Relaxed structures: Im-3m Li(100) on P4/mmm TiAlN2(001) [rock salt (100)]

9 cells of Li(100) on 13 of TiAlN2(001), with [010] along [320]; the film is strained by +1.1% and +1.1% in the plane and −1.7% along its normal. The learned potential PET-MAD placed the film on the substrate, for up to three pairs of terminations. DFT then relaxed up to 6 Å on each side of the interface, with the rest of the substrate held and the rest of the film rigid, and the same atoms of each slab alone.

The interface (Al39Li63N78Ti39), relaxed in r2SCAN+rVV10:
219
Lattice="-8.7701 -5.8468 0 5.8468 -8.7701 0 0 0 35.84" pbc="T T F"
N -1.466 -13.155 6.87
N -4.39 -10.231 6.87
N -1.466 -10.231 6.87
N 1.457 -10.231 6.87
N -7.313 -7.308 6.87
N -4.39 -7.308 6.87
N -1.466 -7.308 6.87
N 1.457 -7.308 6.87
N 4.38 -7.308 6.87
N -4.39 -4.385 6.87
N -1.466 -4.385 6.87
N 1.457 -4.385 6.87
N -1.466 -1.461 6.87
Al -2.924 -14.614 6.957
Al -2.924 -11.691 6.957
Al 0 -11.691 6.957
Al -5.847 -8.768 6.957
Al -2.924 -8.768 6.957
Al 0 -8.768 6.957
Al 2.923 -8.768 6.957
Al -5.847 -5.844 6.957
Al -2.924 -5.844 6.957
Al 0 -5.844 6.957
Al 2.923 -5.844 6.957
Al -2.924 -2.921 6.957
Al 0 -2.921 6.957
Ti -1.462 -13.155 9.029
N -2.924 -11.694 9.035
N -0.001 -11.694 9.035
Ti -4.385 -10.232 9.029
Ti -1.462 -10.232 9.029
Ti 1.461 -10.232 9.029
N -5.847 -8.77 9.035
N -2.924 -8.77 9.035
N -0.001 -8.77 9.035
N 2.923 -8.77 9.035
Ti -7.309 -7.309 9.029
Ti -4.385 -7.309 9.029
Ti -1.462 -7.309 9.029
Ti 1.461 -7.309 9.029
Ti 4.385 -7.309 9.029
N -5.847 -5.847 9.035
N -2.924 -5.847 9.035
N -0.001 -5.847 9.035
N 2.923 -5.847 9.035
Ti -4.386 -4.385 9.029
Ti -1.462 -4.385 9.029
Ti 1.461 -4.385 9.029
N -2.924 -2.924 9.035
N -0.001 -2.924 9.035
Ti -1.462 -1.462 9.029
N -0.001 0 9.035
N -1.462 -13.155 11.113
Al -2.923 -11.694 11.113
Al 0 -11.694 11.113
N -4.385 -10.232 11.113
N -1.462 -10.232 11.113
N 1.462 -10.232 11.113
Al -5.847 -8.77 11.113
Al -2.923 -8.77 11.113
Al 0 -8.77 11.113
Al 2.923 -8.77 11.113
N -7.308 -7.308 11.113
N -4.385 -7.308 11.113
N -1.462 -7.308 11.113
N 1.462 -7.308 11.113
N 4.385 -7.308 11.113
Al -5.847 -5.847 11.113
Al -2.923 -5.847 11.113
Al 0 -5.847 11.113
Al 2.923 -5.847 11.113
N -4.385 -4.385 11.113
N -1.462 -4.385 11.113
N 1.462 -4.385 11.113
Al -2.923 -2.923 11.113
Al 0 -2.923 11.113
N -1.462 -1.462 11.113
Al 0 0 11.113
Ti -1.462 -13.156 13.21
N -2.924 -11.693 13.188
N 0 -11.693 13.187
Ti -4.386 -10.231 13.21
Ti -1.462 -10.231 13.209
Ti 1.461 -10.232 13.21
N -5.847 -8.77 13.187
N -2.924 -8.77 13.187
N 0 -8.77 13.187
N 2.923 -8.77 13.186
Ti -7.307 -7.309 13.21
Ti -4.386 -7.309 13.21
Ti -1.463 -7.308 13.21
Ti 1.462 -7.308 13.209
Ti 4.385 -7.307 13.21
N -5.847 -5.847 13.187
N -2.924 -5.847 13.188
N 0 -5.846 13.188
N 2.923 -5.846 13.187
Ti -4.386 -4.386 13.21
Ti -1.461 -4.385 13.21
Ti 1.463 -4.384 13.21
N -2.924 -2.924 13.186
N 0.001 -2.923 13.187
Ti -1.462 -1.462 13.209
N 0 0 13.188
N -1.459 -13.155 15.284
Al -2.924 -11.694 15.317
Al 0 -11.694 15.315
N -4.387 -10.229 15.289
N -1.463 -10.231 15.284
N 1.462 -10.232 15.284
Al -5.848 -8.769 15.324
Al -2.927 -8.769 15.319
Al -0.001 -8.771 15.314
Al 2.923 -8.77 15.313
N -7.306 -7.311 15.289
N -4.388 -7.31 15.29
N -1.464 -7.311 15.284
N 1.462 -7.308 15.283
N 4.383 -7.306 15.283
Al -5.848 -5.851 15.32
Al -8.769 -5.846 15.317
Al -2.923 -5.848 15.318
Al -0.001 -5.846 15.317
Al 2.923 -5.842 15.317
N -4.386 -4.386 15.284
N -1.461 -4.383 15.283
N 1.464 -4.382 15.289
Al -2.924 -2.923 15.314
Al 0.005 -2.923 15.318
N -1.463 -1.463 15.283
N -2.921 -11.695 17.326
N -0.003 -11.694 17.331
N -2.925 -8.771 17.338
N -0.001 -8.768 17.326
N 2.924 -8.769 17.328
N 5.843 -8.768 17.317
N -5.845 -5.847 17.337
N -2.921 -5.843 17.326
N -0.002 -5.85 17.32
N 2.921 -5.846 17.334
N -2.922 -2.925 17.331
N 0 -2.921 17.334
Ti -1.46 -13.162 17.419
Ti -4.39 -10.231 17.427
Ti -1.457 -10.23 17.407
Ti 1.462 -10.234 17.429
N -5.847 -8.77 17.361
Ti -7.306 -7.311 17.435
Ti -4.386 -7.311 17.429
Ti -1.47 -7.311 17.424
Ti 1.463 -7.313 17.403
Ti 4.382 -7.3 17.419
Ti -4.386 -4.378 17.409
Ti -1.455 -4.384 17.415
Ti 1.464 -4.38 17.434
Ti -1.468 -1.462 17.404
Li 5.803 -8.761 19.328
Li 0.004 -5.884 19.338
Li -2.885 -11.688 19.36
Li -0.021 -11.695 19.375
Li -2.918 -8.796 19.396
Li 0.006 -8.758 19.366
Li 2.931 -8.769 19.373
Li 2.906 -5.868 19.386
Li -5.824 -5.834 19.393
Li -2.916 -5.801 19.355
Li -2.913 -2.939 19.381
Li -0.028 -2.906 19.383
Li -5.836 -8.765 19.465
Li 1.439 -10.232 21.199
Li -1.405 -7.295 21.292
Li 4.443 -7.346 21.294
Li -7.52 -7.099 21.278
Li 1.29 -4.515 21.3
Li -1.463 -13.158 21.395
Li -4.287 -10.45 21.441
Li -4.151 -7.139 21.401
Li -1.423 -4.428 21.405
Li -1.374 -10.108 21.689
Li -4.467 -4.249 21.653
Li -1.637 -1.541 21.724
Li 1.573 -7.417 21.755
Li -5.952 -8.64 22.706
Li -1.58 -12.033 23.895
Li 1.343 -10.084 23.895
Li -3.529 -9.109 23.895
Li 4.266 -8.135 23.895
Li -0.606 -7.16 23.895
Li -5.478 -6.186 23.895
Li 2.318 -5.211 23.895
Li -2.555 -4.237 23.895
Li 0.369 -2.288 23.895
Li -4.019 -11.543 25.553
Li -1.095 -9.594 25.553
Li -5.967 -8.62 25.553
Li 1.828 -7.645 25.553
Li -3.044 -6.671 25.553
Li -7.916 -5.696 25.553
Li -0.121 -4.722 25.553
Li -4.993 -3.747 25.553
Li -2.07 -1.798 25.553
Li -1.583 -12.025 27.191
Li 1.34 -10.076 27.191
Li -3.532 -9.101 27.191
Li 4.264 -8.127 27.191
Li -0.609 -7.152 27.191
Li -5.481 -6.178 27.191
Li 2.315 -5.203 27.191
Li -2.557 -4.229 27.191
Li 0.366 -2.28 27.191
Li -4.023 -11.536 29.007
Li -1.1 -9.587 29.007
Li -5.972 -8.613 29.007
Li 1.824 -7.638 29.007
Li -3.049 -6.664 29.007
Li -7.921 -5.689 29.007
Li -0.125 -4.715 29.007
Li -4.997 -3.74 29.007
Li -2.074 -1.792 29.007

The strained slab of Im-3m Li(100) alone (Li63), relaxed in r2SCAN+rVV10:
63
Lattice="-8.7701 -5.8468 0 5.8468 -8.7701 0 0 0 24" pbc="T T F"
Li -4.039 -11.518 6.725
Li -1.116 -9.569 6.725
Li -5.988 -8.595 6.725
Li 1.808 -7.62 6.725
Li -3.065 -6.646 6.725
Li -7.937 -5.671 6.725
Li -0.141 -4.697 6.725
Li -5.013 -3.723 6.725
Li -2.09 -1.774 6.725
Li -1.602 -12.006 8.596
Li 1.321 -10.057 8.596
Li -3.551 -9.083 8.596
Li 4.244 -8.108 8.596
Li -0.628 -7.134 8.596
Li -5.5 -6.16 8.596
Li 2.296 -5.185 8.596
Li -2.577 -4.211 8.596
Li 0.347 -2.262 8.596
Li -4.037 -11.521 10.353
Li -1.114 -9.572 10.353
Li -5.986 -8.597 10.353
Li 1.809 -7.623 10.353
Li -3.063 -6.648 10.353
Li -7.935 -5.674 10.353
Li -0.14 -4.699 10.353
Li -5.012 -3.725 10.353
Li -2.089 -1.776 10.353
Li -1.601 -12.009 12.002
Li 1.323 -10.06 12.002
Li -3.55 -9.086 12.002
Li 4.246 -8.111 12.002
Li -0.626 -7.137 12.002
Li -5.498 -6.162 12.002
Li 2.297 -5.188 12.002
Li -2.575 -4.213 12.002
Li 0.348 -2.265 12.002
Li -4.039 -11.52 13.659
Li -1.116 -9.571 13.659
Li -5.988 -8.596 13.659
Li 1.808 -7.622 13.659
Li -3.064 -6.647 13.659
Li -7.937 -5.673 13.659
Li -0.141 -4.698 13.659
Li -5.013 -3.724 13.659
Li -2.09 -1.775 13.659
Li -1.603 -12.001 15.297
Li 1.32 -10.052 15.297
Li -3.552 -9.078 15.297
Li 4.243 -8.103 15.297
Li -0.629 -7.129 15.297
Li -5.501 -6.154 15.297
Li 2.294 -5.18 15.297
Li -2.578 -4.206 15.297
Li 0.345 -2.257 15.297
Li -4.043 -11.513 17.114
Li -1.12 -9.564 17.114
Li -5.992 -8.589 17.114
Li 1.803 -7.615 17.114
Li -3.069 -6.64 17.114
Li -7.941 -5.666 17.114
Li -0.146 -4.691 17.114
Li -5.018 -3.717 17.114
Li -2.094 -1.768 17.114

The interface (Al39Li63N78Ti39), relaxed in r2SCAN+rVV10:
219
Lattice="-8.7701 -5.8468 0 5.8468 -8.7701 0 0 0 35.84" pbc="T T F"
N -2.928 -11.694 6.915
N -0.005 -11.694 6.915
N -5.852 -8.771 6.915
N -2.929 -8.771 6.915
N -0.005 -8.771 6.915
N 2.918 -8.771 6.915
N 5.842 -8.771 6.915
N -5.852 -5.847 6.915
N -2.928 -5.847 6.915
N -0.005 -5.847 6.915
N 2.918 -5.847 6.915
N -2.928 -2.924 6.915
N -0.005 -2.924 6.915
Ti -1.467 -13.156 6.964
Ti -4.39 -10.233 6.964
Ti -1.467 -10.233 6.964
Ti 1.457 -10.233 6.964
Ti -7.313 -7.31 6.964
Ti -4.39 -7.31 6.964
Ti -1.467 -7.31 6.964
Ti 1.457 -7.31 6.964
Ti 4.38 -7.31 6.964
Ti -4.39 -4.386 6.964
Ti -1.467 -4.386 6.964
Ti 1.457 -4.386 6.964
Ti -1.467 -1.463 6.964
N -1.463 -13.155 8.972
Al -2.923 -11.693 8.971
Al 0 -11.693 8.971
N -4.386 -10.232 8.972
N -1.463 -10.232 8.972
N 1.461 -10.232 8.972
Al -5.846 -8.77 8.971
Al -2.923 -8.77 8.971
Al 0 -8.77 8.971
Al 2.924 -8.77 8.971
N -7.31 -7.308 8.972
N -4.386 -7.308 8.972
N -1.463 -7.308 8.972
N 1.461 -7.308 8.972
N 4.384 -7.308 8.972
Al -5.846 -5.847 8.971
Al -2.923 -5.847 8.971
Al 0 -5.847 8.971
Al 2.924 -5.847 8.971
N -4.386 -4.385 8.972
N -1.463 -4.385 8.972
N 1.461 -4.385 8.972
Al -2.923 -2.923 8.971
Al 0 -2.923 8.971
N -1.463 -1.462 8.972
Al 0 0 8.971
Ti -1.462 -13.155 11.051
N -2.923 -11.694 11.051
N 0 -11.694 11.051
Ti -4.385 -10.232 11.051
Ti -1.462 -10.232 11.051
Ti 1.462 -10.232 11.051
N -5.847 -8.77 11.051
N -2.923 -8.77 11.051
N 0 -8.77 11.051
N 2.923 -8.77 11.051
Ti -7.308 -7.308 11.051
Ti -4.385 -7.308 11.051
Ti -1.462 -7.308 11.051
Ti 1.462 -7.308 11.051
Ti 4.385 -7.308 11.051
N -5.847 -5.847 11.051
N -2.923 -5.847 11.051
N 0 -5.847 11.051
N 2.923 -5.847 11.051
Ti -4.385 -4.385 11.051
Ti -1.462 -4.385 11.051
Ti 1.462 -4.385 11.051
N -2.923 -2.923 11.051
N 0 -2.923 11.051
Ti -1.462 -1.462 11.051
N 0 0 11.051
N -1.463 -13.155 13.137
N -4.386 -10.233 13.136
N -1.46 -10.233 13.136
N 1.463 -10.231 13.138
N -7.309 -7.309 13.138
N -4.387 -7.307 13.136
N -1.461 -7.307 13.136
N 1.462 -7.309 13.137
N 4.386 -7.309 13.138
N -4.384 -4.385 13.137
N -1.463 -4.384 13.138
N 1.462 -4.384 13.137
N -1.462 -1.462 13.14
Al -2.924 -11.695 13.166
Al 0 -11.692 13.169
Al -5.849 -8.77 13.166
Al -2.923 -8.77 13.158
Al 0.002 -8.77 13.166
Al 2.925 -8.772 13.166
Al -5.847 -5.848 13.169
Al -2.923 -5.845 13.166
Al -0.001 -5.847 13.169
Al 2.925 -5.846 13.168
Al -2.922 -2.922 13.166
Al -0.002 -2.922 13.166
Al -0.002 -0.002 13.166
N -2.923 -11.696 15.22
N -0.001 -11.693 15.214
N -5.849 -8.77 15.22
N -2.923 -8.77 15.195
N 0.002 -8.77 15.22
N 2.923 -8.769 15.218
N -5.846 -5.847 15.214
N -2.924 -5.844 15.22
N 0 -5.848 15.213
N 2.923 -5.846 15.214
N -2.924 -2.923 15.218
N 0 -2.925 15.218
N 0.001 0 15.218
Ti -1.462 -13.16 15.275
Ti -4.374 -10.223 15.274
Ti -1.471 -10.22 15.274
Ti 1.473 -10.235 15.279
Ti -7.319 -7.305 15.279
Ti -4.376 -7.32 15.274
Ti -1.473 -7.317 15.274
Ti 1.467 -7.309 15.275
Ti 4.382 -7.319 15.279
Ti -4.385 -4.38 15.275
Ti -1.459 -4.375 15.279
Ti 1.457 -4.385 15.275
Ti -1.462 -1.461 15.291
N -1.463 -13.147 17.319
Al -2.925 -11.692 17.319
N -4.39 -10.235 17.327
N -1.459 -10.236 17.327
N 1.455 -10.226 17.329
Al -5.845 -8.768 17.319
Al -0.002 -8.772 17.318
N -7.302 -7.314 17.329
N -4.388 -7.304 17.327
N -1.457 -7.306 17.326
N 1.453 -7.31 17.319
N 4.391 -7.302 17.329
Al -2.921 -5.848 17.319
N -4.383 -4.394 17.32
N -1.467 -4.391 17.329
N 1.47 -4.383 17.32
N -1.462 -1.462 17.348
Al 0.005 -11.69 17.373
Al 2.925 -8.768 17.407
Al 2.927 -5.851 17.373
Al -5.851 -5.85 17.373
Al -0.003 -5.842 17.374
Al -2.925 -2.921 17.405
Al -0.002 -2.925 17.404
Al 0.002 -0.002 17.406
Al -2.923 -8.77 17.488
Li -1.459 -13.123 19.306
Li -4.4 -10.232 19.339
Li -1.461 -10.246 19.338
Li -4.385 -7.293 19.338
Li -1.447 -7.309 19.338
Li 1.43 -7.307 19.306
Li -4.386 -4.417 19.307
Li 1.494 -4.387 19.307
Li 1.454 -10.213 19.36
Li -7.301 -7.327 19.36
Li 4.404 -7.3 19.36
Li -1.48 -4.392 19.361
Li -1.461 -1.462 19.427
Li -2.923 -8.767 21.184
Li -2.657 -14.425 21.411
Li -0.085 -11.734 21.356
Li 2.736 -8.507 21.411
Li 0.039 -5.934 21.356
Li -5.762 -5.811 21.36
Li 2.886 -5.766 21.362
Li 0.189 -3.191 21.419
Li -3.188 -3.107 21.419
Li -3.063 -11.525 21.829
Li -0.164 -8.914 21.833
Li -5.681 -8.629 21.826
Li -2.779 -6.008 21.829
Li -1.455 -1.455 22.689
Li -0.967 -11.686 23.97
Li 1.956 -9.737 23.97
Li -2.916 -8.762 23.97
Li 4.879 -7.788 23.97
Li 0.007 -6.814 23.97
Li -4.865 -5.839 23.97
Li 2.931 -4.865 23.97
Li -1.942 -3.89 23.97
Li 0.982 -1.941 23.97
Li -3.406 -11.196 25.628
Li -0.482 -9.247 25.628
Li -5.355 -8.273 25.628
Li 2.441 -7.298 25.628
Li -2.431 -6.324 25.628
Li -7.303 -5.35 25.628
Li 0.492 -4.375 25.628
Li -4.38 -3.401 25.628
Li -1.457 -1.452 25.628
Li -0.97 -11.678 27.266
Li 1.953 -9.729 27.266
Li -2.919 -8.755 27.266
Li 4.877 -7.78 27.266
Li 0.004 -6.806 27.266
Li -4.868 -5.831 27.266
Li 2.928 -4.857 27.266
Li -1.945 -3.882 27.266
Li 0.979 -1.933 27.266
Li -3.41 -11.189 29.082
Li -0.487 -9.241 29.082
Li -5.359 -8.266 29.082
Li 2.437 -7.292 29.082
Li -2.436 -6.317 29.082
Li -7.308 -5.343 29.082
Li 0.488 -4.368 29.082
Li -4.385 -3.394 29.082
Li -1.461 -1.445 29.082
